Relaxed structures: I-42d AgAlS2(101) on C2/m Ga2O3(100)

2 cells of AgAlS2(101) on 4 of Ga2O3(100), with [010] along [001]; the film is strained by +3.4% and +1.7% in the plane and −2.6% along its normal. The learned potential PET-MAD placed the film on the substrate, for up to three pairs of terminations. DFT then relaxed up to 6 Å on each side of the interface, with the rest of the substrate held and the rest of the film rigid, and the same atoms of each slab alone.

The interface (16 Ag, 16 Al, 64 Ga, 96 O and 32 S atoms), relaxed in r2SCAN+rVV10:
224
Lattice="0 5.807 0 -12.1587 0 0 0 0 56" pbc="T T F"
O -10.641 1.219 7.082
O -7.601 1.219 7.082
O -4.562 1.219 7.082
O -1.522 1.219 7.082
O -10.639 4.522 7.1
O -7.599 4.522 7.1
O -4.56 4.522 7.1
O -1.52 4.522 7.1
Ga -9.121 5.777 7.359
Ga -6.081 5.777 7.359
Ga -3.042 5.777 7.359
Ga -0.002 5.777 7.359
Ga -10.639 2.866 7.959
Ga -7.6 2.866 7.959
Ga -4.56 2.866 7.959
Ga -1.52 2.866 7.959
O -9.12 2.854 9.021
O -6.08 2.854 9.021
O -3.04 2.854 9.021
O 0 2.854 9.021
O -9.119 5.8 9.249
O -6.079 5.8 9.249
O -3.04 5.8 9.249
O 0 5.8 9.249
Ga -10.639 5.769 10.264
Ga -7.599 5.769 10.264
Ga -4.559 5.769 10.264
Ga -1.52 5.769 10.264
Ga -9.121 2.958 10.97
Ga -6.081 2.958 10.97
Ga -3.042 2.958 10.97
Ga -0.002 2.958 10.97
O -10.641 4.153 11.105
O -7.601 4.153 11.105
O -4.561 4.153 11.105
O -1.522 4.153 11.105
O -10.64 1.573 11.174
O -7.6 1.573 11.174
O -4.561 1.573 11.174
O -1.521 1.573 11.174
O -9.119 2.749 12.993
O -6.079 2.749 12.993
O -3.04 2.749 12.993
O 0 2.749 12.993
O -9.119 0.141 13.082
O -6.079 0.141 13.082
O -3.04 0.141 13.082
O 0 0.141 13.082
Ga -10.639 1.353 13.162
Ga -7.599 1.353 13.162
Ga -4.559 1.353 13.162
Ga -1.52 1.353 13.162
Ga -9.119 4.341 13.969
Ga -6.079 4.341 13.969
Ga -3.04 4.341 13.969
Ga 0 4.341 13.969
O -10.639 4.299 15.008
O -7.599 4.299 15.008
O -4.559 4.299 15.008
O -1.52 4.299 15.008
O -10.639 1.485 15.092
O -7.599 1.485 15.092
O -4.559 1.485 15.092
O -1.52 1.485 15.092
Ga -9.119 1.442 16.131
Ga -6.079 1.442 16.131
Ga -3.04 1.442 16.131
Ga 0 1.442 16.131
Ga -10.639 4.431 16.938
Ga -7.599 4.431 16.938
Ga -4.559 4.431 16.938
Ga -1.52 4.431 16.938
O -9.119 5.643 17.018
O -6.079 5.643 17.018
O -3.04 5.643 17.018
O 0 5.643 17.018
O -9.119 3.035 17.106
O -6.079 3.035 17.106
O -3.04 3.035 17.106
O 0 3.035 17.106
O -10.639 4.206 18.935
O -7.599 4.206 18.935
O -4.559 4.206 18.935
O -1.52 4.206 18.935
O -10.639 1.599 19.023
O -7.599 1.599 19.023
O -4.559 1.599 19.023
O -1.52 1.599 19.023
Ga -9.119 2.811 19.103
Ga -6.079 2.811 19.103
Ga -3.04 2.811 19.103
Ga 0 2.811 19.103
Ga -10.639 5.799 19.91
Ga -7.599 5.799 19.91
Ga -4.559 5.799 19.91
Ga -1.52 5.799 19.91
O -9.119 5.756 20.949
O -6.079 5.756 20.949
O -3.04 5.756 20.949
O 0 5.756 20.949
O -9.119 2.943 21.033
O -6.079 2.943 21.033
O -3.04 2.943 21.033
O 0 2.943 21.033
Ga -10.639 2.9 22.072
Ga -7.599 2.9 22.072
Ga -4.559 2.9 22.072
Ga -1.52 2.9 22.072
Ga -9.119 0.081 22.88
Ga -6.079 0.081 22.88
Ga -3.04 0.081 22.88
Ga 0 0.081 22.88
O -10.639 1.293 22.96
O -7.599 1.293 22.96
O -4.559 1.293 22.96
O -1.52 1.293 22.96
O -10.639 4.492 23.048
O -7.599 4.492 23.048
O -4.559 4.492 23.048
O -1.52 4.492 23.048
O -6.074 5.648 24.833
O -6.074 3.081 24.881
O -0.004 3.071 24.945
O -12.155 5.678 24.879
O -9.139 5.657 24.884
O -3.031 5.679 24.879
O -9.131 3.078 24.996
O -3.042 3.092 24.97
Ga -7.594 4.271 25.042
Ga -10.659 4.278 25.063
Ga -4.562 4.286 25.054
Ga -1.518 4.284 25.063
Ga -6.069 1.466 25.697
Ga -12.145 1.471 25.842
Ga -9.146 1.451 25.836
Ga -2.997 1.477 25.826
O -7.556 1.35 26.738
O -4.584 1.41 26.751
O -10.649 1.437 26.895
O -1.49 1.504 26.866
O -10.704 4.349 27.028
O -7.538 4.346 26.971
O -4.624 4.41 27.008
O -1.536 4.442 26.996
Ga -9.103 4.269 27.953
Ga -3.081 4.442 28.035
Ga -6.09 4.285 28.107
Ga -0.056 4.491 28.079
Ga -7.605 1.387 28.61
Ga -4.491 1.575 28.612
O -9.037 2.634 28.738
O -3.03 2.759 28.734
O -9.025 0.078 28.807
O -3.107 0.287 28.824
Ga -10.489 1.285 28.842
Ga -1.583 1.503 28.822
O -6.09 2.57 28.844
O -0.037 0.341 28.904
O -6.217 0.054 29.222
O -0.203 3.069 29.3
S -4.292 4.282 30.835
S -10.34 1.616 31.121
Al -0.05 2.849 31.101
Al -6.123 5.461 31.06
S -1.899 1.598 31.479
S -8.069 4.441 31.534
Al -3.793 2.678 32.243
Al -9.818 5.599 32.341
S -5.591 1.301 32.537
S -11.704 4.364 32.666
Ag -7.549 2.753 33.377
Ag -1.64 5.697 33.389
S -3.269 3.856 34.101
S -9.313 1.023 34.156
Ag -5.1 5.629 34.632
Ag -11.195 2.719 34.66
S -1.014 1.244 35.477
S -7.08 4.153 35.487
Al -2.716 2.672 35.931
Al -8.795 5.575 35.931
S -4.596 1.53 36.518
S -10.675 4.433 36.518
Al -6.473 2.672 37.112
Al -0.394 5.576 37.112
S -8.191 1.241 37.54
S -2.112 4.145 37.54
Ag -10.216 2.629 38.296
Ag -4.136 5.533 38.296
S -12.094 0.996 38.948
S -6.015 3.9 38.948
Ag -1.82 2.619 39.6
Ag -7.899 5.523 39.6
S -3.858 1.246 40.364
S -9.938 4.15 40.364
Al -5.581 2.672 40.79
Al -11.661 5.575 40.79
S -7.462 1.53 41.378
S -1.383 4.433 41.378
Al -9.339 2.672 41.971
Al -3.26 5.576 41.971
S -11.057 1.241 42.4
S -4.978 4.145 42.4
Ag -0.923 2.629 43.156
Ag -7.002 5.533 43.156
S -2.801 0.996 43.808
S -8.881 3.9 43.808
Ag -4.627 2.671 44.487
Ag -10.707 5.574 44.487
S -6.632 1.247 45.208
S -0.552 4.15 45.208
Al -8.334 2.689 45.633
Al -2.255 5.593 45.633
S -10.207 1.556 46.261
S -4.128 4.46 46.261
Al -12.047 2.775 46.929
Al -5.967 5.678 46.929
S -1.723 1.38 47.184
S -7.802 4.284 47.184
Ag -4.072 2.356 47.62
Ag -10.151 5.259 47.62
Ag -6.834 2.535 48.442
Ag -0.755 5.439 48.442
S -5.44 0.709 48.904
S -11.519 3.613 48.904

The strained slab of I-42d AgAlS2(101) alone (16 Ag, 16 Al and 32 S atoms), relaxed in r2SCAN+rVV10:
64
Lattice="0 5.807 0 -12.1587 0 0 0 0 32" pbc="T T F"
S -10.493 1.244 6.888
S -4.413 4.146 6.887
S -1.965 1.493 7.689
S -8.044 4.397 7.689
Al -12.082 2.31 7.894
Al -6.002 5.213 7.893
Al -3.744 2.688 8.414
Al -9.823 5.592 8.414
S -5.554 1.312 8.931
S -11.634 4.215 8.932
Ag -7.639 2.716 9.553
Ag -1.56 5.62 9.553
S -9.345 0.957 10.304
S -3.266 3.86 10.304
Ag -11.204 2.624 10.908
Ag -5.124 5.527 10.907
S -1.058 1.21 11.692
S -7.137 4.114 11.692
Al -2.755 2.65 12.133
Al -8.834 5.554 12.133
S -4.636 1.508 12.721
S -10.715 4.412 12.721
Al -6.513 2.651 13.315
Al -0.433 5.554 13.315
S -8.231 1.22 13.743
S -2.151 4.123 13.743
Ag -10.255 2.608 14.499
Ag -4.176 5.511 14.499
S -12.134 0.975 15.151
S -6.054 3.878 15.151
Ag -1.859 2.598 15.803
Ag -7.939 5.502 15.803
S -3.898 1.225 16.567
S -9.977 4.129 16.567
Al -5.621 2.65 16.993
Al -11.7 5.554 16.993
S -7.501 1.508 17.581
S -1.422 4.412 17.581
Al -9.379 2.651 18.174
Al -3.299 5.554 18.174
S -11.096 1.22 18.603
S -5.017 4.123 18.603
Ag -0.962 2.608 19.359
Ag -7.042 5.511 19.359
S -2.841 0.975 20.011
S -8.92 3.878 20.011
Ag -4.667 2.649 20.69
Ag -10.746 5.553 20.69
S -6.671 1.225 21.411
S -0.592 4.129 21.411
Al -8.373 2.668 21.836
Al -2.294 5.572 21.836
S -10.247 1.535 22.463
S -4.168 4.438 22.463
Al -12.086 2.753 23.132
Al -6.007 5.657 23.132
S -1.762 1.359 23.387
S -7.841 4.263 23.387
Ag -4.111 2.334 23.823
Ag -10.191 5.238 23.823
Ag -6.874 2.514 24.645
Ag -0.794 5.417 24.645
S -5.479 0.688 25.108
S -11.558 3.591 25.108

The interface (16 Ag, 16 Al, 64 Ga, 96 O and 32 S atoms), relaxed in r2SCAN+rVV10:
224
Lattice="0 5.807 0 -12.1587 0 0 0 0 56" pbc="T T F"
O -10.641 1.219 6.814
O -7.601 1.219 6.814
O -4.562 1.219 6.814
O -1.522 1.219 6.814
O -10.639 4.522 6.833
O -7.599 4.522 6.833
O -4.56 4.522 6.833
O -1.52 4.522 6.833
Ga -9.121 5.777 7.091
Ga -6.081 5.777 7.091
Ga -3.042 5.777 7.091
Ga -0.002 5.777 7.091
Ga -10.639 2.866 7.692
Ga -7.6 2.866 7.692
Ga -4.56 2.866 7.692
Ga -1.52 2.866 7.692
O -9.12 2.854 8.754
O -6.08 2.854 8.754
O -3.04 2.854 8.754
O 0 2.854 8.754
O -9.119 5.8 8.982
O -6.079 5.8 8.982
O -3.04 5.8 8.982
O 0 5.8 8.982
Ga -10.639 5.769 9.996
Ga -7.599 5.769 9.996
Ga -4.559 5.769 9.996
Ga -1.52 5.769 9.996
Ga -9.121 2.958 10.703
Ga -6.081 2.958 10.703
Ga -3.042 2.958 10.703
Ga -0.002 2.958 10.703
O -10.641 4.153 10.838
O -7.601 4.153 10.838
O -4.561 4.153 10.838
O -1.522 4.153 10.838
O -10.64 1.573 10.907
O -7.6 1.573 10.907
O -4.561 1.573 10.907
O -1.521 1.573 10.907
O -9.119 2.749 12.726
O -6.079 2.749 12.726
O -3.04 2.749 12.726
O 0 2.749 12.726
O -9.119 0.141 12.814
O -6.079 0.141 12.814
O -3.04 0.141 12.814
O 0 0.141 12.814
Ga -10.639 1.353 12.894
Ga -7.599 1.353 12.894
Ga -4.559 1.353 12.894
Ga -1.52 1.353 12.894
Ga -9.119 4.341 13.702
Ga -6.079 4.341 13.702
Ga -3.04 4.341 13.702
Ga 0 4.341 13.702
O -10.639 4.299 14.741
O -7.599 4.299 14.741
O -4.559 4.299 14.741
O -1.52 4.299 14.741
O -10.639 1.485 14.824
O -7.599 1.485 14.824
O -4.559 1.485 14.824
O -1.52 1.485 14.824
Ga -9.119 1.442 15.863
Ga -6.079 1.442 15.863
Ga -3.04 1.442 15.863
Ga 0 1.442 15.863
Ga -10.639 4.431 16.671
Ga -7.599 4.431 16.671
Ga -4.559 4.431 16.671
Ga -1.52 4.431 16.671
O -9.119 3.035 16.839
O -6.079 3.035 16.839
O -3.04 3.035 16.839
O 0 3.035 16.839
O -9.119 5.643 16.751
O -6.079 5.643 16.751
O -3.04 5.643 16.751
O 0 5.643 16.751
O -10.639 4.206 18.667
O -7.599 4.206 18.667
O -4.559 4.206 18.667
O -1.52 4.206 18.667
O -10.639 1.599 18.756
O -7.599 1.599 18.756
O -4.559 1.599 18.756
O -1.52 1.599 18.756
Ga -9.119 2.811 18.835
Ga -6.079 2.811 18.835
Ga -3.04 2.811 18.835
Ga 0 2.811 18.835
Ga -10.639 5.799 19.643
Ga -7.599 5.799 19.643
Ga -4.559 5.799 19.643
Ga -1.52 5.799 19.643
O -9.119 5.756 20.682
O -6.079 5.756 20.682
O -3.04 5.756 20.682
O 0 5.756 20.682
O -9.119 2.943 20.766
O -6.079 2.943 20.766
O -3.04 2.943 20.766
O 0 2.943 20.766
Ga -10.639 2.9 21.805
Ga -7.599 2.9 21.805
Ga -4.559 2.9 21.805
Ga -1.52 2.9 21.805
Ga -9.119 0.081 22.612
Ga -6.079 0.081 22.612
Ga -3.04 0.081 22.612
Ga 0 0.081 22.612
O -10.639 1.293 22.692
O -7.599 1.293 22.692
O -4.559 1.293 22.692
O -1.52 1.293 22.692
O -10.639 4.492 22.78
O -7.599 4.492 22.78
O -4.559 4.492 22.78
O -1.52 4.492 22.78
O -9.118 5.662 24.595
O -6.082 5.659 24.595
O -3.032 5.666 24.609
O -0.008 5.668 24.607
O -9.117 3.083 24.66
O -6.084 3.082 24.659
O -3.034 3.072 24.688
O -0.006 3.077 24.685
Ga -10.639 4.275 24.785
Ga -7.599 4.282 24.792
Ga -4.559 4.272 24.789
Ga -1.522 4.279 24.788
Ga -9.124 1.47 25.5
Ga -6.079 1.468 25.496
Ga -0.029 1.465 25.547
Ga -3.012 1.461 25.556
O -10.641 1.44 26.517
O -7.6 1.427 26.515
O -4.566 1.426 26.514
O -1.516 1.439 26.618
O -10.617 4.388 26.722
O -7.6 4.379 26.744
O -4.581 4.369 26.727
O -1.522 4.378 26.736
Ga -3.055 4.347 27.774
Ga -12.145 4.379 27.753
Ga -9.114 4.372 27.811
Ga -6.086 4.352 27.805
Ga -10.63 1.449 28.397
Ga -7.613 1.476 28.4
Ga -4.553 1.458 28.395
Ga -1.539 1.409 28.578
O -9.135 2.703 28.627
O -6.076 2.689 28.635
O -12.116 0.193 28.663
O -9.116 0.213 28.678
O -6.077 0.2 28.684
O -3.094 0.17 28.651
O -3.072 2.718 28.661
O -12.117 2.758 28.69
S -7.668 4.225 31.047
S -1.596 1.442 31.108
Ag -0.09 3.355 31.063
Ag -6.181 0.288 31.197
Ag -8.954 0.186 32.177
Ag -2.968 3.174 32.164
S -5.247 1.971 32.613
S -11.307 4.895 32.622
Al -0.939 0.462 32.981
Al -7.055 3.371 32.963
S -8.908 2.177 33.634
S -2.814 5.12 33.632
Al -4.714 0.431 34.205
Al -10.783 3.328 34.204
S -0.323 1.89 34.642
S -6.383 4.767 34.648
Ag -8.398 0.362 35.372
Ag -2.344 3.285 35.367
S -4.172 1.623 36.045
S -10.252 4.526 36.045
Ag -12.136 0.343 36.698
Ag -6.057 3.246 36.698
S -8.095 1.873 37.462
S -2.016 4.777 37.462
Al -3.739 0.395 37.888
Al -9.818 3.298 37.888
S -11.699 2.156 38.475
S -5.619 5.059 38.475
Al -7.497 0.395 39.069
Al -1.417 3.299 39.069
S -3.135 1.868 39.497
S -9.214 4.771 39.497
Ag -11.239 0.352 40.253
Ag -5.16 3.256 40.253
S -7.038 1.623 40.905
S -0.959 4.526 40.905
Ag -2.843 0.343 41.557
Ag -8.922 3.246 41.557
S -10.961 1.873 42.321
S -4.881 4.777 42.321
Al -6.604 0.395 42.747
Al -0.525 3.298 42.747
S -2.406 2.156 43.335
S -8.485 5.059 43.335
Al -10.362 0.395 43.928
Al -4.283 3.299 43.928
S -6.001 1.868 44.357
S -12.08 4.771 44.357
Ag -1.919 0.364 45.168
Ag -7.998 3.267 45.168
S -9.86 1.607 45.76
S -3.781 4.51 45.76
Ag -5.493 0.482 46.482
Ag -11.572 3.385 46.482
S -1.477 1.967 47.128
S -7.556 4.871 47.128
Al -9.373 0.431 47.651
Al -3.294 3.335 47.651
Al -1.03 0.041 48.135
Al -7.109 2.944 48.135
S -5.068 2.138 48.373
S -11.147 5.041 48.373
S -8.702 1.902 49.164
S -2.623 4.805 49.164

The strained slab of I-42d AgAlS2(101) alone (16 Ag, 16 Al and 32 S atoms), relaxed in r2SCAN+rVV10:
64
Lattice="0 5.807 0 -12.1587 0 0 0 0 32" pbc="T T F"
S -1.564 1.315 6.902
S -7.643 4.218 6.901
Ag -6.267 0.268 7.311
Ag -0.188 3.171 7.311
Ag -9.008 0.086 8.17
Ag -2.928 2.99 8.171
S -5.268 1.979 8.6
S -11.347 4.882 8.6
Al -1.016 0.473 8.868
Al -7.095 3.377 8.868
S -8.939 2.17 9.537
S -2.86 5.074 9.537
Al -4.736 0.395 10.161
Al -10.816 3.299 10.161
S -0.351 1.846 10.585
S -6.431 4.75 10.585
Ag -8.435 0.372 11.302
Ag -2.355 3.275 11.302
S -4.19 1.6 11.988
S -10.269 4.503 11.988
Ag -12.153 0.32 12.64
Ag -6.074 3.223 12.64
S -8.112 1.85 13.404
S -2.033 4.754 13.404
Al -3.756 0.372 13.83
Al -9.835 3.276 13.83
S -11.716 2.133 14.418
S -5.637 5.037 14.418
Al -7.514 0.373 15.011
Al -1.435 3.276 15.011
S -3.152 1.845 15.44
S -9.232 4.749 15.44
Ag -11.256 0.33 16.196
Ag -5.177 3.233 16.196
S -7.055 1.6 16.848
S -0.976 4.503 16.848
Ag -2.86 0.32 17.5
Ag -8.94 3.223 17.5
S -10.978 1.85 18.264
S -4.899 4.754 18.264
Al -6.622 0.372 18.69
Al -0.543 3.276 18.69
S -2.423 2.133 19.277
S -8.503 5.037 19.277
Al -10.38 0.373 19.871
Al -4.3 3.276 19.871
S -6.018 1.845 20.3
S -12.098 4.749 20.3
Ag -1.937 0.341 21.11
Ag -8.016 3.245 21.11
S -9.878 1.584 21.702
S -3.798 4.487 21.702
Ag -5.511 0.459 22.425
Ag -11.59 3.363 22.425
S -1.494 1.945 23.071
S -7.573 4.848 23.071
Al -9.39 0.409 23.594
Al -3.311 3.312 23.594
Al -1.047 0.018 24.077
Al -7.127 2.922 24.077
S -5.085 2.115 24.316
S -11.164 5.019 24.316
S -8.719 1.879 25.107
S -2.64 4.782 25.107
